Relaxed structures: amorphous Si78Mg22 oxynitride with 35% N

A learned potential made each cell by melting and quenching, and DFT then relaxed it at 0 K.

A cell of the glass, with its volume free (Mg9N22O40Si32), relaxed in r2SCAN+rVV10:
103
Lattice="10.8067 0 0 0 10.8067 0 0 0 10.8067" pbc="T T T"
N 0.244 1.045 0.088
O 0.518 9.122 0.062
Si 4.815 10.704 0.148
Si 3.67 7.994 0.227
O 4.49 6.648 0.305
Mg 7.786 9.199 0.424
O 2.327 2.774 0.527
N 5.657 4.198 0.516
Si 9.391 1.346 0.555
O 4.715 9.181 0.663
Si 1.741 4.335 0.974
O 0.011 4.54 1.059
O 2.328 10.706 1.13
O 4.744 1.186 1.202
Si 1.581 1.39 1.207
Mg 9.665 6.653 1.329
O 2.514 8.088 1.372
Si 1.467 9.322 1.375
N 8.811 0.062 1.462
O 9.364 2.564 1.618
Si 6.582 4.213 1.914
N 8.815 8.282 2.121
Si 9.704 4.003 2.208
N 8.241 4.95 2.229
O 6.67 2.612 2.333
Si 9.598 9.784 2.469
N 2.175 4.5 2.628
Si 5.319 1.724 2.681
O 0.44 6.748 2.694
N 0.51 9.468 2.77
N 1.546 1.725 2.861
O 4.126 2.655 3.24
O 6.021 5.027 3.243
Mg 7.97 1.064 3.393
Si 2.53 2.985 3.438
Si 0.988 5.377 3.549
N 5.98 0.593 3.686
N 10.466 4.296 3.698
Si 7.484 5.59 3.799
Si 8.559 8.195 3.834
Si 0.77 7.874 4.023
Mg 1.612 0.069 4.084
N 8.794 10.021 4.102
N 7.283 7.219 4.208
O 8.963 2.242 4.471
O 2.042 8.898 4.66
N 1.45 6.388 4.812
N 10.078 8.056 4.829
O 3.555 10.729 4.82
Si 5.216 0.133 5.048
O 2.31 3.253 5.046
Si 9.434 3.663 4.963
N 8.168 4.832 5.154
O 5.281 9.316 5.436
Mg 5.762 7.385 5.459
Si 3.516 9.143 5.499
Si 9.79 9.624 5.475
O 3.782 7.484 5.657
O 0.326 10.602 5.75
Si 2.432 6.609 6.141
O 10.271 3.706 6.35
O 5.436 0.96 6.468
O 5.899 5.649 6.487
Si 2.781 3.544 6.582
Si 7.466 4.9 6.734
N 3.129 5.257 6.763
O 2.352 1.171 6.865
O 9.067 9.485 6.897
N 4.408 3.268 7.079
Si 0.97 0.446 7.177
N 7.219 3.288 7.205
O 3.351 9.495 7.158
O 1.721 7.533 7.337
Si 5.845 2.387 7.364
Si 4.669 4.954 7.381
O 10.644 1.472 7.713
Si 0.05 3.088 7.706
O 1.623 3.451 7.736
Mg 3.916 0.567 7.883
N 8.173 5.639 8.055
O 7.438 0.116 8.227
Si 2.284 8.788 8.22
Si 8.457 9.655 8.379
N 1.169 10.083 8.461
O 4.966 5.297 8.931
N 5.71 1.955 9.018
Mg 8.233 3.692 8.959
O 10.192 3.717 9.019
N 7.847 8.386 9.223
Si 8.182 6.739 9.313
O 9.518 10.349 9.437
Si 6.977 1.001 9.496
O 3.025 8.265 9.556
Mg 0.215 5.314 9.74
O 3.835 0.271 9.772
Si 0.246 10.404 9.884
O 8.268 1.844 10.176
O 9.577 6.492 10.205
Si 5.54 5.616 10.434
O 7.004 6.294 10.427
Mg 4.462 2.699 10.529
O 1.992 5.28 10.542
O 6.465 10.718 10.638

A cell of the glass, with its volume free (Mg8N20O38Si30), relaxed in r2SCAN+rVV10:
96
Lattice="10.4565 0 0 0 10.4565 0 0 0 10.4565" pbc="T T T"
Si 0.948 9.723 0.366
O 9.917 0.029 0.46
O 4.2 1.286 0.455
Si 5.035 2.672 0.64
Mg 9.818 7.08 0.551
O 4.108 3.991 0.704
Si 9.664 1.624 0.919
N 1.045 8.153 0.919
Si 2.673 4.622 0.995
O 5.962 7.235 0.959
Si 2.672 7.747 1.048
O 9.938 5.123 1.192
O 1.853 0.218 1.36
O 8.121 1.446 1.432
O 2.796 6.17 1.359
Mg 4.026 0.06 2.025
Si 6.688 1.279 2.098
O 8.587 7.001 2.07
N 5.775 2.633 2.171
N 0.164 2.059 2.281
O 3.508 8.546 2.259
O 6.025 10.339 2.317
O 2.352 4.076 2.608
Mg 5.208 7.439 2.59
Si 1.503 1.04 2.736
Si 9.297 5.579 2.889
O 8.818 4.002 3.135
O 2.994 1.447 3.156
Mg 4.155 2.96 3.377
O 0.42 5.756 3.365
O 8.681 9.321 3.425
Si 8.074 7.807 3.472
Si 9.742 2.749 3.61
O 4.181 6.447 3.812
O 0.905 0.046 3.859
Si 1.435 4.623 3.882
O 6.48 8.121 3.978
Mg 3.097 8.148 4.132
O 8.792 1.547 4.209
N 8.573 6.454 4.312
Si 8.548 10.445 4.633
N 0.562 3.344 4.67
O 1.392 8.257 5.014
N 4.269 9.585 5.016
N 4.4 3.909 5.091
O 2.258 5.456 5.056
Si 3.982 5.506 5.092
Si 5.909 9.178 5.213
O 7.016 10.411 5.154
Si 0.769 9.731 5.283
O 9.649 9.913 5.699
Si 8.613 6.031 5.951
N 8.905 4.329 6.07
Mg 1.286 6.746 6.202
O 3.918 1.51 6.31
Si 10.41 3.603 6.296
Si 3.442 10.398 6.285
O 4.351 6.459 6.35
Si 4.481 3.042 6.526
N 1.698 10.443 6.5
N 7.037 5.76 6.654
N 9.82 6.863 6.769
N 6.198 8.506 6.792
O 9.983 2.247 7.042
N 6.134 2.957 7.011
Si 7.429 4.109 6.974
Si 5.766 6.773 7.223
O 1.09 4.257 7.318
O 3.636 3.761 7.786
N 3.792 9.469 7.799
Si 1.151 0.545 8.072
Si 5.523 9.496 8.053
O 5.526 0.704 8.234
O 1.528 7.394 8.152
O 8.05 3.341 8.336
Si 10.253 7.008 8.344
O 10.012 0.468 8.433
Si 2.144 3.52 8.439
Si 9.23 2.035 8.508
Si 6.531 2.075 8.451
N 1.982 1.886 8.562
O 7.841 1.081 8.772
N 5.467 6.5 8.782
Si 2.657 8.535 8.773
Mg 3.56 0.781 9.206
Mg 8.567 9.741 9.237
O 10.049 5.631 9.259
O 9.49 8.069 9.308
N 1.674 9.84 9.277
O 6.168 9.029 9.484
O 5.997 2.768 9.812
Si 5.352 7.555 9.998
N 9.81 2.724 10.055
N 1.704 4.25 10.077
N 3.613 8.075 10.107
Si 10.429 4.369 10.277

A cell of the glass, with its volume free (Mg9N22O40Si32), relaxed in r2SCAN+rVV10:
103
Lattice="11.0235 0 0 0 11.0235 0 0 0 11.0235" pbc="T T T"
N 5.529 0.122 0.005
Si 6.739 1.269 0.048
O 3.129 7.488 0.443
N 0.264 10.855 0.429
O 9.043 3.812 0.461
Si 10.365 9.348 0.477
O 1.616 4.787 0.73
O 5.367 6.181 0.792
Si 4.032 0.326 0.86
Mg 1.399 6.694 0.897
Si 5.76 7.81 1.115
N 2.861 10.057 1.158
N 7.258 1.883 1.409
N 7.39 7.79 1.545
Si 8.635 2.764 1.647
O 4.681 3.652 1.62
Si 3.158 8.482 1.66
Si 0.256 0.989 1.777
O 1.513 1.99 1.78
O 9.881 1.766 1.883
Si 5.027 5.193 2.02
N 9.839 9.23 2.101
N 4.354 0.979 2.324
Mg 2.12 3.765 2.282
N 4.715 8.439 2.377
Si 8.376 8.648 2.484
O 2.097 7.636 2.716
O 3.691 5.635 2.826
Si 4.67 2.491 2.861
O 8.41 3.659 3
O 6.307 5.266 2.994
Mg 2.542 0.725 3.214
O 0.53 0.311 3.272
O 3.275 2.895 3.668
Si 7.041 4.025 3.743
O 5.944 2.826 3.824
Si 2.767 6.552 3.846
Si 4.43 8.86 4.002
O 8.164 9.024 4.056
O 3.076 9.859 4.094
Mg 10.478 9.858 4.066
N 1.741 5.339 4.414
O 5.648 9.683 4.629
O 10.641 3.659 4.722
N 3.844 7.479 4.887
Mg 0.083 1.805 5.037
Si 0.237 5.037 5.14
O 7.311 4.555 5.239
Si 7.063 9.277 5.261
Mg 3.094 3.833 5.363
N 0.71 8.738 5.386
O 9.972 0.248 5.451
Si 2.062 9.72 5.452
O 1.759 0.333 5.569
O 6.884 7.879 6.016
O 7.57 10.509 6.148
N 4.148 1.679 6.172
O 1.632 2.719 6.238
N 10.611 6.148 6.188
Si 2.568 1.439 6.487
O 4.801 4.232 6.523
Si 0.659 7.447 6.533
Si 6.474 4.454 6.606
Si 3.625 7.68 6.643
Si 8.993 0.079 6.695
O 2.2 6.893 6.846
N 3.076 9.373 6.777
Si 4.983 2.595 7.239
N 6.643 2.933 7.347
O 8.866 1.49 7.46
O 6.984 5.704 7.481
Si 6.522 7.309 7.527
N 4.832 7.349 7.774
Mg 9.365 6.48 7.945
O 9.442 10.068 7.877
O 2.433 0.822 8.104
O 0.095 7.797 8.106
Si 7.906 2.436 8.334
Si 2.995 10.122 8.287
N 7.833 7.856 8.492
O 4.496 2.359 8.798
O 8.76 3.713 8.789
O 4.506 10.224 8.779
Si 8.381 9.391 8.897
O 7.045 10.296 9.061
Si 3.029 1.981 9.384
N 1.947 9.423 9.436
O 2.353 3.426 9.525
Si 1.048 7.807 9.502
N 1.906 6.309 9.568
O 7.326 1.741 9.669
O 0.016 4.229 9.739
Mg 4.01 7.109 9.766
O 9.118 5.971 9.914
Si 5.675 9.899 9.856
Si 9.484 4.423 10.068
Si 1.513 4.745 10.098
O 9.025 9.305 10.434
N 2.906 0.866 10.615
Mg 7.98 7.377 10.575
N 5.624 8.379 10.554
Si 1.84 10.499 10.845
N 0.252 8.042 10.982

A cell of the glass, with its volume free (Mg9N20O39Si30), relaxed in r2SCAN+rVV10:
98
Lattice="10.3305 0 0 0 10.3305 0 0 0 10.3305" pbc="T T T"
O 8.989 3.672 0.043
Mg 8.689 1.631 0.122
N 1.808 0.157 0.158
O 1.887 3.08 0.357
Si 5.928 5.19 0.38
N 4.188 5.369 0.503
Mg 3.274 8.841 0.488
O 6.862 1.286 0.599
O 4.312 1.957 0.845
O 9.39 9.308 0.897
N 1.592 5.978 1.109
Si 1.68 1.763 1.23
O 7.098 8.332 1.277
Si 0.505 9.941 1.274
O 7.216 5.162 1.421
N 10.316 1.279 1.523
O 9.473 6.796 1.464
Si 8.5 4.175 1.554
Si 3.215 6.12 1.703
Si 8.666 8.127 1.766
Mg 6.365 10.214 1.846
O 3.486 7.696 2.05
O 8.186 2.777 2.343
Si 0.352 5.975 2.254
O 9.818 4.589 2.379
Si 4.282 2.05 2.511
O 1.194 9.2 2.467
N 2.504 1.892 2.736
Si 9.223 1.587 2.868
O 5.121 0.751 3.017
N 5.231 3.324 3.061
O 3.455 5.349 3.116
N 8.046 0.446 3.279
O 8.728 8.168 3.396
O 5.937 6.15 3.625
Si 4.87 4.805 3.706
N 1.02 6.377 3.72
Mg 2.236 8.131 3.736
O 10.263 2.187 3.956
Mg 6.547 1.999 4.055
Si 1.571 2.134 4.214
Si 8.219 9.46 4.324
O 1.851 3.654 4.705
Si 1.31 5.189 4.924
N 6.748 8.706 4.945
Si 6.123 7.073 4.989
O 7.356 3.508 5.273
Mg 10.065 7.25 5.267
O 9.479 9.627 5.322
N 1.759 0.899 5.41
N 4.75 4.668 5.414
O 4.267 10.006 5.395
O 10.196 5.177 5.63
O 4.593 7.29 5.601
N 1.512 8.451 5.628
O 6.613 0.929 5.775
Mg 9.275 3.551 5.806
Si 0.705 9.86 5.886
Si 5.83 9.858 5.863
Si 6.335 4.492 6.048
O 2.354 5.813 6.046
O 6.923 6.051 6.053
Si 3.245 0.611 6.232
Si 3.94 5.917 6.239
O 9.395 1.701 6.34
O 3.982 2.075 6.375
O 9.536 7.488 7.116
Mg 7.462 2.025 7.248
O 5.943 3.619 7.406
O 5.726 9.445 7.44
Mg 1.334 7.946 7.576
Si 4.554 2.761 7.726
O 8.775 3.702 7.745
N 0.514 10.063 7.681
Si 9.924 1.231 7.759
O 4.336 5.805 7.795
N 3.21 0.042 7.945
N 0.985 2.025 8.486
O 3.288 3.478 8.483
Si 9.049 7.383 8.608
Si 4.866 10.207 8.599
Si 1.729 0.452 8.714
O 8.6 1.109 8.668
N 5.321 1.555 8.706
Si 9.38 4.523 8.947
N 0.797 4.859 8.98
Si 1.755 3.417 9.087
O 8.587 5.914 9.133
O 7.883 8.393 9.136
Si 4.205 6.353 9.322
N 2.739 7.248 9.289
O 0.224 7.511 9.39
N 5.903 6.633 9.715
Si 1.346 6.348 9.801
Si 6.489 8.188 9.992
N 5.187 9.326 10.022
O 6.083 3.696 10.061
Si 5.668 2.137 10.282

A cell of the glass, with its volume free (Mg9N22O40Si32), relaxed in r2SCAN+rVV10:
103
Lattice="10.8409 0 0 0 10.8409 0 0 0 10.8409" pbc="T T T"
N 7.982 7.817 0.043
N 1.959 4.318 0.213
O 7.219 0.655 0.321
O 4.759 4.379 0.347
Mg 1.433 6.28 0.365
N 0.352 1.706 0.455
Si 6.296 4.054 0.62
O 7.329 5.306 0.733
O 9.882 6.184 0.723
Si 6.48 8.268 0.692
Si 1.766 2.691 0.77
O 3.234 7.051 0.77
O 8.744 2.504 1.097
O 0.471 9.085 1.294
O 4.354 0.712 1.449
Si 10.024 1.68 1.695
Si 7.45 0.046 1.791
O 9.223 0.028 1.807
O 5.69 7.129 1.75
O 6.866 9.416 1.884
O 6.49 3.431 2.119
Si 3.987 7.015 2.173
Si 9.903 6.608 2.341
Si 10.343 9.607 2.432
N 2.134 2.237 2.464
O 0.657 6.261 2.552
Si 3.576 1.322 2.75
N 9.443 8.217 2.875
O 7.051 1.021 3.007
O 3.937 8.437 2.985
O 8.851 5.632 3.091
Mg 7 6.42 3.071
N 10.236 2.359 3.227
N 3.322 5.812 3.181
Mg 8.686 3.72 3.317
Si 6.261 2.424 3.414
O 4.683 2.205 3.592
Si 1.73 5.615 3.638
N 0.133 10.489 3.64
N 3.098 0.071 3.747
Si 1.033 2.55 3.793
O 1.233 4.129 4.119
Si 3.637 9.392 4.231
Si 8.953 8.516 4.517
Si 1.55 10.681 4.473
N 7.131 3.155 4.652
N 5.987 5.791 4.679
Mg 9.697 0.817 4.809
O 7.602 7.645 4.761
O 8.57 9.993 5.002
Mg 4.058 5.645 5.058
O 1.488 6.363 5.084
N 2.12 9.145 5.068
N 1.149 1.439 5.241
O 10.113 7.809 5.379
O 4.782 9.288 5.36
Si 6.476 4.394 5.565
Si 6.77 6.748 5.856
Si 2.018 7.678 5.856
O 3.58 7.226 6.14
O 4.916 4.224 6.287
O 9.011 1.141 6.637
N 7.488 5.38 6.642
O 2.576 3.083 6.825
Si 1.723 1.665 6.938
Si 4.622 8.54 6.856
Si 10.279 7.635 6.978
O 6.025 7.665 6.958
Mg 8.134 10.228 6.985
O 1.048 7.962 7.174
O 4.94 1.946 7.317
N 2.717 0.389 7.435
Si 4.085 3.32 7.37
O 10.057 6.095 7.355
O 9.235 3.639 7.478
O 5.392 10.079 7.537
Si 8.788 5.156 7.724
O 9.28 8.651 7.688
Si 9.587 2.108 7.788
Si 4.316 0.55 7.901
N 0.421 1.779 8.106
O 3.593 8.57 8.129
Mg 1.87 9.542 8.272
O 3.952 4.08 8.794
O 7.489 10.172 8.861
O 8.533 5.497 9.297
Si 5.939 10.012 9.272
N 9.131 1.67 9.39
N 4.874 0.489 9.525
Mg 8.994 9.153 9.58
Si 10.777 1.068 9.676
N 10.835 10.217 9.684
O 1.361 7.93 10.002
Mg 3.55 8.279 10.124
O 6.846 3.09 10.262
Si 3.446 3.801 10.342
N 5.487 8.806 10.331
Si 7.976 1.98 10.549
N 3.035 2.14 10.587
N 2.627 10.13 10.595
Si 8.412 6.229 10.736
Si 1.131 9.41 10.682
Si 3.696 0.571 10.757

A cell of the glass, with its volume free (Mg9N22O40Si32), relaxed in r2SCAN+rVV10:
103
Lattice="10.5569 0 0 0 10.5569 0 0 0 10.5569" pbc="T T T"
N 10.074 10.263 0.021
O 7.437 4.709 0.129
Si 3.302 10.333 0.422
N 4.151 6.168 0.577
O 7.861 7.08 0.631
Si 5.84 9.77 0.587
N 5.109 3.458 0.848
Si 7.527 1.029 0.859
O 1.256 5.957 0.905
Si 1.577 4.314 1.1
O 3.371 1.238 1.29
O 10.492 3.752 1.313
Si 6.498 4.271 1.389
N 5.961 0.774 1.532
N 5.986 8.43 1.615
O 2.883 9.295 1.615
Si 4.761 2.066 1.708
Si 9.919 10.338 1.728
Si 4.978 6.844 1.81
Si 7.612 7.957 2.03
O 8.995 8.895 1.96
N 8.676 0.898 2.093
N 7.68 3.251 2.222
N 2.316 3.648 2.449
Si 9.297 3.975 2.352
N 6.143 5.62 2.381
O 0.646 0.186 2.569
O 8.913 5.469 2.742
Mg 1.878 1.653 2.776
O 4.032 7.421 3.058
Si 3.112 8.733 3.139
Si 8.155 1.984 3.289
O 4.843 2.224 3.291
Si 7.408 5.748 3.518
Mg 5.636 0.422 3.675
N 7.465 7.452 3.66
O 9.58 2.912 3.754
Si 2.222 4.154 4.012
O 1.781 8.399 3.989
O 3.833 10.013 3.978
O 1.004 5.228 4.13
N 7.265 1.458 4.605
O 3.658 4.628 4.684
O 7.336 4.768 4.751
N 9.86 7.112 4.783
N 1.544 2.768 4.914
Mg 5.557 2.944 4.962
Si 8.386 7.95 4.995
Si 0.729 7.991 5.147
O 8.213 9.573 5.161
Si 10.386 2.843 5.34
Si 0.109 5.696 5.426
Si 3.671 10.546 5.646
Si 8.164 0.565 5.78
N 4.146 1.627 5.761
N 9.853 1.242 5.882
O 0.071 9.25 5.854
O 4.74 6.779 6.006
N 2.052 0.342 6.081
Si 4.298 5.203 6.101
Si 2.536 2.02 6.16
N 10.023 4.302 6.211
N 1.23 6.786 6.243
O 7.721 7.239 6.338
Si 0.479 0.084 6.493
N 4.668 9.572 6.525
N 5.533 4.183 6.578
Mg 7.619 4.922 6.653
O 3.044 5.119 7.14
Si 4.63 8.017 7.099
O 7.483 0.569 7.253
Si 2.242 6.464 7.526
O 2.011 2.588 7.594
O 3.237 7.677 7.904
Si 7.488 7.701 7.898
Mg 5.535 0.258 7.965
Si 5.594 3.525 8.131
O 5.914 7.989 8.118
O 0.289 10.333 8.115
O 7.297 3.518 8.199
Mg 0.546 3.806 8.318
O 4.969 2.073 8.537
O 8.444 8.837 8.461
O 9.712 2.262 8.576
O 7.778 6.25 8.597
Mg 8.898 0.368 8.708
O 1.323 5.957 8.78
O 4.891 4.608 9.091
Mg 3.043 2.207 9.208
Si 8.535 3.143 9.214
O 9.413 4.527 9.474
Si 0.819 9.904 9.62
O 2.143 0.276 9.904
O 1.326 8.352 9.869
N 4.627 9.988 10.045
Si 8.46 5.87 10.067
Si 0.898 6.788 10.128
O 9.84 6.878 10.056
O 7.825 2.044 10.213
N 2.483 3.849 10.286
Mg 8.883 8.623 10.35
Si 4.051 4.643 10.509
O 7.386 10.122 10.539
